Relaxed structures from a DFT study of O on C's site at the stacking fault (4,1) on (0001) in SiC (P63mc); 4H polytype

They can include metastable forms, forms that only their symmetry keeps from distorting, and reference structures, such as a clean host or a free molecule. Many lattices were held, and may come from another functional. Learned potentials proposed many of the starting structures, and made any amorphous part.

A periodic cell with the fault and a point defect at one site (107 C, 1 O and 108 Si atoms), relaxed in r2SCAN:
216
Lattice="9.2277 -5.3276 0 0 10.6552 0 0 0 22.6585" pbc="T T T"
Si 4.617 -2.662 0.002
Si 7.693 -2.662 0.002
Si 0.003 0.002 0.002
Si 3.079 0.002 0.001
Si 6.155 0.002 0.002
Si 1.541 2.666 0.001
Si 4.617 2.666 0.002
Si 7.693 2.666 0.002
Si 0.003 5.33 0.002
Si 3.079 5.33 0.002
Si 6.155 5.33 0.002
Si 1.541 7.994 0.002
C 4.614 -2.664 1.896
C 7.69 -2.664 1.896
C 0.001 0 1.897
C 3.076 0 1.896
C 6.152 0 1.897
C 1.538 2.664 1.896
C 4.614 2.664 1.896
C 7.69 2.664 1.896
C 0 5.328 1.896
C 3.076 5.328 1.897
C 6.152 5.328 1.896
C 1.538 7.992 1.896
Si 6.152 -3.552 2.519
Si 1.538 -0.888 2.52
Si 4.613 -0.888 2.52
Si 7.69 -0.888 2.52
Si 0 1.776 2.52
Si 3.076 1.776 2.519
Si 6.152 1.776 2.519
Si 1.537 4.44 2.52
Si 4.614 4.44 2.519
Si 7.69 4.44 2.52
Si 0 7.104 2.519
Si 3.076 7.104 2.52
C 9.225 -3.554 4.409
C 4.61 -0.89 4.409
C 7.688 -0.89 4.409
C 3.073 1.774 4.407
C 6.149 1.774 4.407
C 9.225 1.775 4.407
C 1.534 4.438 4.409
C 4.611 4.439 4.407
C 7.687 4.438 4.408
C 3.073 7.104 4.409
C 6.149 7.102 4.407
C 1.535 9.767 4.409
Si 6.149 -1.778 5.039
Si 9.225 -1.78 5.042
Si 1.535 0.887 5.039
Si 4.61 0.886 5.038
Si 7.687 0.886 5.038
Si 3.073 3.55 5.038
Si 6.147 3.549 5.036
Si 9.225 3.55 5.038
Si 1.535 6.214 5.039
Si 4.61 6.215 5.038
Si 7.686 6.214 5.038
Si 3.071 8.879 5.042
C 6.147 -1.779 6.931
C 9.223 -1.785 6.941
C 1.534 0.886 6.935
C 4.607 0.885 6.931
C 7.686 0.883 6.931
C 3.07 3.548 6.931
C 6.143 3.547 6.929
C 9.221 3.548 6.933
C 1.532 6.213 6.931
C 4.608 6.215 6.931
C 7.683 6.212 6.933
C 3.066 8.88 6.941
Si 7.679 4.433 7.545
Si 9.222 -3.565 7.561
Si 4.61 -0.889 7.558
Si 7.684 -0.893 7.559
Si 3.072 1.774 7.559
Si 6.146 1.768 7.554
Si 9.222 1.77 7.556
Si 1.535 4.437 7.558
Si 4.604 4.438 7.554
Si 3.069 7.101 7.559
Si 6.144 7.102 7.556
Si 1.524 9.77 7.561
C 4.609 -0.89 9.44
C 7.686 -0.895 9.446
C 3.069 1.772 9.449
C 6.145 1.767 9.439
C 9.222 1.771 9.445
C 1.533 4.437 9.44
C 4.602 4.438 9.439
C 7.669 4.428 9.439
C 3.068 7.103 9.446
C 6.145 7.101 9.445
C 9.22 -3.575 9.471
C 1.514 9.772 9.471
Si 9.192 5.307 10.005
Si 7.684 -2.665 10.07
Si 3.075 -0.007 10.071
Si 6.147 -0.005 10.075
Si 9.225 -0.01 10.074
Si 7.676 2.648 10.064
Si 1.532 2.667 10.071
Si 4.615 2.664 10.07
Si 3.069 5.326 10.075
Si 6.132 5.323 10.064
Si 1.534 7.987 10.07
Si 4.604 7.994 10.074
C 3.119 -0.032 11.934
C 1.532 2.717 11.934
C 4.632 2.674 11.944
O 8.994 5.191 11.86
C 4.619 -2.663 11.959
C 7.707 -2.69 11.955
C 6.165 -0.005 11.962
C 7.681 2.659 11.951
C 0.003 5.332 11.959
C 3.078 5.342 11.962
C 6.144 5.322 11.951
C 1.524 8.019 11.955
Si 3.082 -1.776 12.577
Si 6.155 -1.78 12.589
Si 4.61 0.908 12.601
Si 7.695 0.879 12.586
Si 3.092 3.538 12.601
Si 6.148 3.549 12.579
Si 9.204 3.485 12.588
Si 0.003 3.557 12.577
Si 1.536 6.22 12.589
Si 4.609 6.224 12.586
Si 7.619 6.228 12.588
Si 1.974 1.139 12.76
C 7.715 -4.449 14.444
C 0.004 8.905 14.443
C 3.082 -1.768 14.467
C 6.164 -1.774 14.471
C 1.539 0.889 14.529
C 4.642 0.884 14.486
C 7.702 0.894 14.47
C 0.01 3.553 14.467
C 3.087 3.578 14.486
C 6.158 3.555 14.47
C 1.546 6.225 14.471
C 4.625 6.223 14.47
Si 6.162 -3.547 15.088
Si 1.545 -0.882 15.104
Si 4.629 -0.883 15.106
Si 7.699 -0.883 15.101
Si 0.009 1.779 15.104
Si 3.103 1.791 15.085
Si 6.166 1.775 15.108
Si 1.55 4.45 15.106
Si 7.694 4.442 15.102
Si 4.621 4.451 15.108
Si 0.01 7.109 15.087
Si 3.086 7.109 15.101
C 6.167 -3.549 16.985
C 1.547 -0.885 16.994
C 4.622 -0.885 16.998
C 7.699 -0.881 16.994
C 0.007 1.783 16.994
C 3.095 1.787 16.999
C 6.165 1.784 16.999
C 1.545 4.445 16.998
C 4.627 4.447 16.999
C 7.701 4.446 16.99
C 0.01 7.115 16.985
C 3.087 7.108 16.993
Si 7.701 -4.434 17.624
Si 3.085 -1.772 17.626
Si 6.162 -1.771 17.621
Si 1.554 0.897 17.618
Si 4.623 0.895 17.626
Si 7.7 0.895 17.622
Si 0.008 3.558 17.626
Si 3.087 3.556 17.626
Si 6.162 3.557 17.627
Si 1.547 6.222 17.621
Si 4.625 6.221 17.622
Si 0.01 8.886 17.624
C 7.696 -4.436 19.517
C 3.082 -1.772 19.519
C 6.159 -1.773 19.516
C 1.545 0.892 19.515
C 4.623 0.891 19.52
C 7.698 0.892 19.516
C 0.006 3.555 19.519
C 3.083 3.558 19.52
C 6.159 3.556 19.52
C 1.544 6.221 19.516
C 4.621 6.221 19.516
C 0.006 8.883 19.517
Si 6.158 -3.548 20.142
Si 1.544 -0.883 20.141
Si 4.621 -0.885 20.142
Si 7.696 -0.885 20.142
Si 0.007 1.779 20.141
Si 3.083 1.78 20.14
Si 6.159 1.779 20.143
Si 1.544 4.444 20.142
Si 4.62 4.445 20.143
Si 7.696 4.443 20.143
Si 0.006 7.107 20.142
Si 3.082 7.108 20.141
C 6.156 -3.55 22.03
C 1.541 -0.886 22.029
C 4.618 -0.886 22.03
C 7.693 -0.886 22.03
C 0.004 1.778 22.029
C 3.079 1.778 22.029
C 6.156 1.778 22.03
C 1.541 4.442 22.03
C 4.618 4.443 22.03
C 7.694 4.442 22.03
C 0.004 7.106 22.03
C 3.079 7.105 22.03

A periodic cell with the fault and a point defect at one site (107 C, 1 O and 108 Si atoms), relaxed in r2SCAN:
216
Lattice="9.2277 -5.3276 0 0 10.6552 0 0 0 22.6585" pbc="T T T"
Si 4.613 -2.662 0.001
Si 7.69 -2.661 0.002
Si 0 0.002 0.001
Si 3.075 0.002 0.002
Si 6.152 0.002 0.001
Si 1.538 2.666 0.002
Si 4.614 2.665 0.001
Si 7.69 2.666 0.001
Si 0 5.33 0.003
Si 3.075 5.329 0.001
Si 6.152 5.33 0.002
Si 1.537 7.993 0.001
C 7.69 -2.667 1.895
C 3.076 -0.003 1.894
C 6.153 -0.005 1.894
C 1.538 2.661 1.895
C 4.614 2.66 1.894
C 7.69 2.66 1.894
C 0 5.323 1.896
C 3.074 5.323 1.894
C 6.151 5.325 1.894
C 1.538 7.988 1.894
C 4.613 7.987 1.894
C 0 10.652 1.894
Si 4.615 -0.892 2.516
Si 7.691 -0.893 2.52
Si 0 1.772 2.518
Si 3.076 1.772 2.518
Si 6.152 1.77 2.516
Si 1.537 4.434 2.52
Si 4.613 4.436 2.516
Si 7.689 4.436 2.516
Si 0 7.098 2.516
Si 3.076 7.098 2.516
Si 6.152 7.1 2.518
Si 1.538 9.764 2.516
C 4.616 -0.897 4.401
C 7.691 -0.9 4.41
C 0 1.766 4.405
C 3.075 1.768 4.405
C 6.151 1.763 4.401
C 1.536 4.428 4.41
C 4.612 4.431 4.401
C 7.688 4.431 4.402
C 0 7.092 4.401
C 3.077 7.091 4.401
C 6.152 7.096 4.405
C 1.54 9.758 4.402
Si 6.151 -1.785 5.039
Si 1.538 0.88 5.034
Si 4.612 0.877 5.034
Si 7.689 0.876 5.034
Si 0 3.537 5.045
Si 3.076 3.543 5.039
Si 6.146 3.538 5.025
Si 1.538 6.204 5.035
Si 4.616 6.204 5.034
Si 7.69 6.207 5.034
Si 0 8.867 5.025
Si 3.081 8.866 5.025
C 6.15 -1.787 6.935
C 1.539 0.873 6.929
C 4.608 0.872 6.927
C 7.689 0.872 6.927
C 0 3.528 6.948
C 3.077 3.541 6.935
C 6.141 3.529 6.911
C 1.539 6.2 6.927
C 4.619 6.2 6.927
C 7.688 6.201 6.929
C 0 8.862 6.912
C 3.086 8.856 6.911
Si 6.146 1.757 7.547
Si 7.674 4.413 7.516
Si 0 7.089 7.545
Si 3.082 7.084 7.547
Si 1.553 9.741 7.516
Si 4.608 -0.901 7.557
Si 7.688 -0.902 7.561
Si 0 1.746 7.57
Si 3.075 1.764 7.558
Si 1.539 4.426 7.561
Si 4.619 4.426 7.557
Si 6.152 7.092 7.558
C 7.689 -0.902 9.448
C 3.072 1.768 9.446
C 6.14 1.752 9.432
C 1.538 4.425 9.448
C 4.63 4.43 9.45
C 7.664 4.398 9.385
C 0 7.088 9.433
C 3.087 7.079 9.432
C 6.156 7.096 9.446
C 1.563 9.726 9.386
C 4.597 -0.898 9.45
C 0 1.71 9.498
Si -0.001 10.529 9.933
Si 7.675 2.631 10.048
Si 1.552 7.959 10.048
Si 7.686 -2.675 10.087
Si 3.049 -0.004 10.078
Si 6.137 -0.017 10.073
Si 1.541 2.653 10.087
Si 4.614 2.655 10.073
Si 0 5.316 10.072
Si 3.09 5.311 10.073
Si 6.178 5.324 10.078
Si 4.613 7.983 10.073
O 9.224 4.79 11.568
C 7.66 2.613 11.94
C 1.567 7.942 11.94
C 4.607 -2.649 11.959
C 7.675 -2.592 11.96
C 2.961 0.03 11.975
C 6.104 0.005 11.96
C 1.553 2.736 11.96
C 4.621 2.678 11.959
C 0 5.346 11.96
C 3.123 5.334 11.96
C 6.266 5.357 11.975
Si 0 8.722 12.511
Si 3.054 -1.761 12.584
Si 6.129 -1.756 12.588
Si 4.559 0.904 12.587
Si 7.659 0.866 12.582
Si 0 3.585 12.584
Si 3.099 3.572 12.589
Si 6.173 3.566 12.584
Si 1.569 6.194 12.582
Si 4.669 6.232 12.587
Si 7.82 -4.3 12.684
Si 1.409 1.028 12.685
C 0 8.921 14.396
C 7.68 -4.406 14.542
C 3.071 -1.761 14.471
C 6.145 -1.759 14.479
C 1.549 0.922 14.543
C 4.606 0.904 14.475
C 7.685 0.898 14.467
C 0 3.565 14.477
C 3.082 3.569 14.479
C 6.157 3.566 14.471
C 1.543 6.226 14.467
C 4.622 6.231 14.475
Si 6.142 -3.529 15.125
Si 1.539 -0.865 15.095
Si 4.609 -0.87 15.106
Si 7.688 -0.876 15.108
Si 0 1.797 15.144
Si 3.086 1.799 15.126
Si 6.149 1.789 15.098
Si 1.54 4.452 15.108
Si 4.619 4.457 15.106
Si 7.689 4.462 15.095
Si 0 7.122 15.076
Si 3.079 7.117 15.098
C 6.144 -3.531 17.014
C 1.533 -0.875 16.991
C 4.61 -0.871 16.999
C 7.689 -0.874 17
C 0 1.799 17.025
C 3.083 1.797 17.014
C 6.151 1.789 16.993
C 1.539 4.454 17
C 4.617 4.456 16.999
C 7.695 4.452 16.991
C 0 7.125 16.976
C 3.076 7.117 16.993
Si 7.687 -4.424 17.63
Si 3.073 -1.763 17.623
Si 6.148 -1.758 17.633
Si 1.54 0.904 17.63
Si 4.616 0.903 17.631
Si 7.69 0.904 17.618
Si 0 3.571 17.637
Si 3.079 3.569 17.634
Si 6.155 3.565 17.623
Si 1.537 6.232 17.618
Si 4.612 6.231 17.632
Si 0 8.894 17.624
C 7.688 -4.432 19.522
C 3.075 -1.767 19.517
C 6.152 -1.764 19.524
C 1.539 0.895 19.523
C 4.616 0.897 19.523
C 7.692 0.899 19.514
C 0 3.564 19.526
C 3.076 3.564 19.524
C 6.152 3.561 19.517
C 1.536 6.227 19.514
C 4.611 6.224 19.523
C 0 8.888 19.517
Si 6.151 -3.543 20.144
Si 1.538 -0.88 20.143
Si 4.613 -0.879 20.145
Si 7.69 -0.877 20.145
Si 0 1.784 20.144
Si 3.077 1.785 20.144
Si 6.153 1.785 20.142
Si 4.614 4.448 20.145
Si 7.689 4.447 20.143
Si 1.537 4.451 20.145
Si 0 7.112 20.142
Si 3.074 7.112 20.142
C 6.152 -3.548 22.03
C 1.538 -0.885 22.03
C 4.613 -0.885 22.031
C 7.69 -0.884 22.031
C 0 1.779 22.031
C 3.076 1.779 22.031
C 6.153 1.779 22.029
C 1.538 4.444 22.031
C 4.615 4.443 22.031
C 7.69 4.442 22.03
C 0 7.106 22.029
C 3.075 7.106 22.029

A periodic cell with the fault and a point defect at one site (107 C, 1 O and 108 Si atoms), relaxed in r2SCAN:
216
Lattice="9.2277 -5.3276 0 0 10.6552 0 0 0 22.6585" pbc="T T T"
Si 4.614 -2.664 0.002
Si 7.689 -2.664 0.002
Si 0 0 0.002
Si 3.075 0 0.002
Si 6.152 0 0.003
Si 1.537 2.664 0.002
Si 4.613 2.663 0.002
Si 7.689 2.664 0.002
Si 0 5.328 0.002
Si 3.076 5.327 0.003
Si 6.151 5.327 0.002
Si 1.538 7.992 0.002
C 4.616 -2.665 1.896
C 7.692 -2.665 1.896
C 0.002 -0.001 1.897
C 3.078 -0.001 1.896
C 6.155 -0.001 1.897
C 1.54 2.663 1.896
C 4.616 2.662 1.897
C 7.692 2.663 1.896
C 0.003 5.327 1.897
C 3.078 5.326 1.897
C 6.154 5.326 1.896
C 1.54 7.99 1.896
Si 6.155 -3.553 2.519
Si 1.541 -0.889 2.52
Si 4.617 -0.889 2.52
Si 7.693 -0.889 2.521
Si 0.002 1.775 2.52
Si 3.078 1.775 2.519
Si 6.155 1.775 2.521
Si 1.54 4.438 2.521
Si 4.617 4.438 2.521
Si 7.692 4.439 2.52
Si 0.003 7.102 2.52
Si 3.079 7.102 2.52
C 6.158 -3.555 4.407
C 1.544 -0.891 4.408
C 4.62 -0.89 4.407
C 7.696 -0.891 4.41
C 0.006 1.773 4.409
C 3.081 1.773 4.407
C 6.158 1.775 4.409
C 1.543 4.436 4.409
C 4.621 4.436 4.41
C 7.696 4.438 4.409
C 0.006 7.101 4.407
C 3.082 7.1 4.407
Si 7.696 -4.442 5.039
Si 3.084 -1.78 5.037
Si 6.158 -1.779 5.038
Si 1.545 0.886 5.038
Si 4.62 0.886 5.038
Si 7.696 0.885 5.039
Si 0.006 3.547 5.043
Si 3.082 3.549 5.039
Si 6.16 3.55 5.042
Si 1.544 6.212 5.038
Si 4.621 6.213 5.038
Si 0.006 8.876 5.038
C 7.698 -4.443 6.936
C 3.089 -1.782 6.93
C 6.162 -1.781 6.931
C 1.549 0.883 6.933
C 4.624 0.885 6.931
C 7.699 0.884 6.932
C 0.009 3.542 6.941
C 3.085 3.547 6.932
C 6.166 3.551 6.941
C 1.546 6.21 6.932
C 4.625 6.211 6.931
C 0.011 8.874 6.933
Si 1.552 -0.895 7.546
Si 6.159 -3.555 7.56
Si 4.627 -0.891 7.554
Si 7.696 -0.891 7.558
Si 0.01 1.761 7.561
Si 3.088 1.773 7.557
Si 6.163 1.772 7.559
Si 1.548 4.434 7.559
Si 4.621 4.437 7.558
Si 7.708 4.441 7.561
Si 0.009 7.096 7.557
Si 3.086 7.095 7.554
C 6.163 -3.558 9.449
C 1.562 -0.901 9.439
C 4.63 -0.892 9.439
C 7.699 -0.892 9.441
C 3.087 1.771 9.445
C 6.164 1.774 9.446
C 1.546 4.431 9.446
C 4.624 4.435 9.441
C 0.01 7.098 9.445
C 3.088 7.092 9.439
C 0.012 1.753 9.471
C 7.717 4.442 9.471
Si 0.039 -0.022 10.003
Si 4.617 -2.665 10.071
Si 7.7 -2.662 10.072
Si 3.1 -0.008 10.065
Si 6.163 -0.004 10.074
Si 1.549 2.66 10.07
Si 4.628 2.665 10.073
Si 7.698 2.658 10.071
Si 0.007 5.317 10.073
Si 3.085 5.321 10.074
Si 6.157 5.319 10.072
Si 1.558 7.975 10.064
C 4.603 -2.658 11.947
C 7.698 -2.612 11.936
O 0.238 -0.136 11.861
C 6.113 5.295 11.937
C 3.088 -0.007 11.952
C 6.152 0.012 11.962
C 1.525 2.634 11.955
C 4.613 2.662 11.958
C 7.708 2.689 11.955
C 0.001 5.329 11.958
C 3.066 5.321 11.961
C 1.551 7.984 11.951
Si 3.085 -1.781 12.578
Si 6.14 -1.788 12.6
Si 1.612 0.896 12.589
Si 4.621 0.894 12.586
Si 7.696 0.891 12.588
Si 3.077 3.545 12.588
Si 6.15 3.549 12.578
Si 0.002 3.554 12.578
Si 1.536 6.205 12.586
Si 4.618 6.231 12.6
Si 0.03 8.806 12.59
Si 7.277 -4.2 12.75
C 1.518 0.876 14.444
C -0.001 8.902 14.445
C 3.073 -1.775 14.469
C 6.145 -1.754 14.485
C 9.222 -1.778 14.467
C 4.607 0.892 14.47
C 7.686 0.894 14.47
C 3.067 3.551 14.47
C 6.15 3.556 14.467
C 1.531 6.218 14.471
C 4.591 6.209 14.485
C 7.69 6.214 14.526
Si 9.223 -3.552 15.104
Si 6.13 -3.54 15.088
Si 4.611 -0.88 15.108
Si 7.682 -0.881 15.106
Si 3.07 1.778 15.088
Si 6.146 1.778 15.101
Si 9.223 1.779 15.088
Si 1.532 4.442 15.101
Si 4.604 4.441 15.106
Si 7.687 4.443 15.105
Si 3.067 7.101 15.108
Si 1.537 9.767 15.102
C 9.225 -3.549 16.994
C 4.605 -0.884 16.999
C 7.686 -0.886 16.998
C 3.065 1.775 16.985
C 6.145 1.777 16.994
C 9.222 1.784 16.985
C 1.532 4.443 16.994
C 4.609 4.44 16.998
C 7.684 4.439 16.994
C 3.067 7.108 16.999
C 6.137 7.111 16.999
C 1.531 9.77 16.991
Si 6.145 -1.774 17.626
Si 9.224 -1.773 17.626
Si 1.531 0.89 17.624
Si 4.606 0.89 17.622
Si 7.685 0.891 17.622
Si 3.07 3.553 17.622
Si 6.146 3.552 17.626
Si 9.222 3.555 17.624
Si 1.532 6.219 17.622
Si 4.608 6.219 17.626
Si 7.679 6.221 17.619
Si 3.07 8.882 17.627
C 3.072 -1.774 19.52
C 6.148 -1.772 19.521
C 9.224 -1.775 19.519
C 1.535 0.888 19.517
C 4.609 0.89 19.517
C 7.687 0.89 19.516
C 3.072 3.552 19.516
C 6.149 3.553 19.519
C 9.225 3.553 19.517
C 1.533 6.217 19.517
C 4.608 6.215 19.521
C 7.686 6.217 19.515
Si 9.224 -3.552 20.141
Si 1.535 -0.887 20.143
Si 4.611 -0.886 20.143
Si 7.687 -0.886 20.143
Si 3.072 1.777 20.142
Si 6.149 1.777 20.142
Si 9.224 1.777 20.142
Si 1.534 4.44 20.142
Si 4.61 4.44 20.142
Si 7.687 4.441 20.142
Si 3.072 7.104 20.143
Si 6.148 7.105 20.141
C 6.151 -3.552 22.029
C 9.226 -3.552 22.029
C 1.537 -0.888 22.03
C 4.613 -0.887 22.031
C 7.689 -0.887 22.03
C 3.075 1.776 22.03
C 6.151 1.776 22.03
C 1.537 4.44 22.03
C 4.613 4.439 22.03
C 7.689 4.44 22.03
C -0.001 7.104 22.03
C 3.074 7.103 22.031

A periodic cell with the fault and a point defect at one site (107 C, 1 O and 108 Si atoms), relaxed in r2SCAN:
216
Lattice="9.2277 -5.3276 0 0 10.6552 0 0 0 22.6585" pbc="T T T"
Si 4.614 -2.664 0.002
Si 7.689 -2.663 0.003
Si 0 0 0.004
Si 3.076 0 0.004
Si 6.152 0 0.003
Si 1.538 2.664 0.004
Si 4.615 2.664 0.004
Si 7.69 2.663 0.003
Si -0.001 5.328 0.002
Si 3.076 5.328 0.002
Si 6.152 5.328 0.002
Si 1.538 7.99 0.003
C 4.614 -2.664 1.891
C 7.69 -2.664 1.892
C 0 0 1.892
C 3.076 0 1.892
C 6.152 0 1.891
C 1.538 2.664 1.892
C 4.614 2.664 1.892
C 7.69 2.664 1.891
C 0 5.327 1.891
C 3.076 5.327 1.891
C 6.152 5.328 1.891
C 1.538 7.991 1.892
Si 6.151 -3.552 2.517
Si 1.538 -0.888 2.518
Si 4.614 -0.888 2.517
Si 7.69 -0.888 2.518
Si 0 1.776 2.518
Si 3.076 1.776 2.518
Si 6.152 1.776 2.518
Si 1.538 4.44 2.517
Si 4.614 4.44 2.518
Si 7.69 4.439 2.517
Si 0 7.103 2.518
Si 3.076 7.103 2.518
C 6.152 -3.552 4.4
C 1.539 -0.888 4.401
C 4.615 -0.889 4.399
C 7.69 -0.888 4.4
C 0 1.776 4.401
C 3.077 1.776 4.401
C 6.153 1.775 4.4
C 1.539 4.441 4.399
C 4.614 4.44 4.4
C 7.689 4.439 4.399
C 0 7.103 4.4
C 3.077 7.103 4.4
Si 3.078 -1.777 5.032
Si 6.154 -1.777 5.033
Si 1.538 0.888 5.034
Si 4.615 0.887 5.033
Si 7.69 0.888 5.035
Si 0.001 3.553 5.032
Si 3.076 3.553 5.032
Si 6.151 3.551 5.033
Si 1.538 6.217 5.033
Si 4.614 6.215 5.035
Si 7.689 6.214 5.032
Si -0.001 8.879 5.032
C 3.079 -1.777 6.921
C 6.155 -1.778 6.921
C 1.539 0.888 6.924
C 4.617 0.885 6.921
C 7.691 0.888 6.926
C 6.15 3.55 6.921
C 0.002 3.554 6.92
C 3.076 3.554 6.921
C 9.226 3.551 6.92
C 1.539 6.219 6.921
C 4.615 6.215 6.926
C 7.689 6.213 6.92
Si 9.224 -3.549 7.543
Si 4.619 -0.891 7.546
Si 3.081 1.778 7.543
Si 1.539 4.444 7.546
Si 7.687 4.437 7.545
Si 1.539 9.761 7.543
Si 6.154 -3.552 7.551
Si 7.691 -0.89 7.551
Si 6.151 1.775 7.551
Si 4.614 4.438 7.551
Si 0.002 7.105 7.551
Si 3.076 7.105 7.551
C 6.152 -3.552 9.439
C 9.217 -3.545 9.423
C 4.618 -0.891 9.427
C 7.69 -0.888 9.439
C 3.089 1.782 9.423
C 6.154 1.775 9.439
C 1.538 4.444 9.427
C 4.615 4.44 9.439
C 7.687 4.437 9.426
C 0 7.102 9.439
C 3.077 7.102 9.439
C 1.539 9.753 9.423
Si 0.011 0.005 10.043
Si 3.066 0.006 10.044
Si 1.539 2.651 10.044
Si 4.613 -2.664 10.06
Si 7.688 -2.663 10.057
Si 6.152 0 10.06
Si 4.617 2.665 10.057
Si 7.692 2.664 10.06
Si 0 5.326 10.061
Si 3.077 5.326 10.06
Si 6.154 5.328 10.06
Si 1.539 7.988 10.057
C 3.117 -0.024 11.933
C 1.539 2.71 11.933
C 9.186 5.303 11.933
C 7.694 -2.666 11.956
C 6.154 -0.001 11.955
C 4.611 2.661 11.957
C 7.69 2.662 11.955
C 0 5.328 11.956
C 3.077 5.328 11.955
C 6.151 5.327 11.955
C 1.539 7.995 11.956
C 4.615 7.989 11.955
Si 1.538 0.887 12.125
Si 3.084 -1.775 12.574
Si 6.148 -1.775 12.574
Si 4.616 0.881 12.574
Si 7.691 0.887 12.568
Si 0.006 3.556 12.574
Si 3.072 3.556 12.574
Si 6.155 3.553 12.574
Si 9.222 3.553 12.574
Si 1.538 6.211 12.574
Si 4.615 6.215 12.568
Si 7.689 6.209 12.573
C 7.72 -4.443 14.469
C 3.064 -1.75 14.47
C 6.153 -1.776 14.468
C 4.585 0.886 14.47
C 7.69 0.887 14.467
C 0.017 3.528 14.47
C 3.06 3.526 14.47
C 6.152 3.551 14.467
C 1.539 6.215 14.468
C 4.614 6.215 14.467
C 0.013 8.906 14.47
O 1.54 0.888 14.75
Si 6.161 -3.55 15.1
Si 4.617 -0.89 15.095
Si 7.692 -0.897 15.101
Si 6.144 1.778 15.101
Si 1.539 4.442 15.095
Si 4.612 4.431 15.1
Si 7.688 4.438 15.095
Si 0.007 7.109 15.1
Si 3.07 7.109 15.101
Si 9.179 -3.523 15.15
Si 3.124 1.803 15.152
Si 1.539 9.71 15.151
C 1.538 -0.887 17.011
C 4.615 -0.889 16.993
C 7.692 -0.889 16.994
C 0.002 1.775 17.011
C 3.075 1.775 17.012
C 6.151 1.774 16.994
C 1.539 4.44 16.993
C 4.612 4.439 16.993
C 7.689 4.439 16.993
C -0.001 7.105 16.993
C 3.077 7.105 16.994
C 6.153 7.101 16.993
Si 3.083 -1.78 17.634
Si 6.154 -1.777 17.624
Si 1.538 0.887 17.65
Si 4.621 0.883 17.635
Si 7.69 0.888 17.624
Si 9.221 3.548 17.634
Si 0.001 3.56 17.634
Si 3.076 3.559 17.634
Si 6.15 3.55 17.625
Si 1.538 6.217 17.625
Si 4.614 6.215 17.624
Si 7.683 6.211 17.634
C 3.076 -1.776 19.521
C 6.152 -1.776 19.516
C 1.538 0.888 19.529
C 4.614 0.887 19.521
C 7.69 0.888 19.516
C 0 3.552 19.521
C 3.076 3.552 19.521
C 6.151 3.551 19.516
C 1.538 6.216 19.516
C 4.614 6.215 19.516
C 7.689 6.215 19.521
C -0.001 8.879 19.521
Si 6.15 -3.551 20.145
Si 9.226 -3.551 20.15
Si 4.615 -0.889 20.147
Si 7.689 -0.887 20.145
Si 3.078 1.777 20.15
Si 6.153 1.776 20.145
Si 1.538 4.441 20.147
Si 4.615 4.44 20.145
Si 7.688 4.439 20.147
Si 0 7.102 20.145
Si 3.076 7.102 20.145
Si 1.538 9.765 20.15
C 6.152 -3.551 22.027
C 1.538 -0.889 22.03
C 4.614 -0.888 22.029
C 7.689 -0.888 22.027
C -0.001 1.776 22.03
C 3.077 1.776 22.03
C 6.152 1.776 22.028
C 1.538 4.44 22.029
C 4.614 4.44 22.028
C 7.69 4.439 22.029
C 0 7.103 22.027
C 3.076 7.103 22.027
